Relaxed structures: P4/nmm ZrSiS(001) on Fm-3m Ni(100)

1 cell of ZrSiS(001) on 2 of Ni(100), with [010] along [001]; the film is strained by −2.1% and −2.1% in the plane and +2.2% along its normal. The learned potential PET-MAD placed the film on the substrate, for up to three pairs of terminations. DFT then relaxed up to 6 Å on each side of the interface, with the rest of the substrate held and the rest of the film rigid, and the same atoms of each slab alone.

The interface (14 Ni, 4 S, 4 Si and 4 Zr atoms), relaxed in r2SCAN+rVV10:
26
Lattice="2.4529 2.4529 0 -2.4529 2.4529 0 0 0 40.32" pbc="T T F"
Ni 0 0 6.928
Ni 0 2.453 6.928
Ni -1.226 1.226 8.663
Ni 1.226 1.226 8.663
Ni 0 0 10.397
Ni 0 2.453 10.397
Ni -1.226 1.226 12.132
Ni 1.226 1.226 12.132
Ni 0 2.452 13.853
Ni 2.453 2.452 13.853
Ni -1.227 3.678 15.561
Ni 1.226 3.678 15.566
Ni -0.001 2.451 17.331
Ni -0.001 4.904 17.331
S 1.225 3.677 18.815
Zr -1.229 3.676 19.834
Si -0.003 2.449 22.008
Si -0.003 4.902 22.008
Zr 1.224 3.676 24.206
S 1.223 1.223 25.13
S 1.226 3.675 27.174
Zr -1.227 3.674 28.1
Si 0 2.449 30.275
Si 0 4.903 30.275
Zr -1.226 1.226 32.451
S 1.226 1.226 33.446

The strained slab of P4/nmm ZrSiS(001) alone (4 S, 4 Si and 4 Zr atoms), relaxed in r2SCAN+rVV10:
12
Lattice="2.4529 2.4529 0 -2.4529 2.4529 0 0 0 28" pbc="T T F"
S 1.224 3.677 6.676
Zr 1.224 1.224 7.676
Si -0.002 2.451 9.863
Si 2.451 2.451 9.863
Zr 1.225 3.678 12.057
S 1.224 1.225 12.981
S 1.227 3.677 15.025
Zr -1.226 3.676 15.951
Si -2.452 2.452 18.127
Si 0.001 2.451 18.126
Zr -1.225 1.228 20.302
S 1.227 1.228 21.297
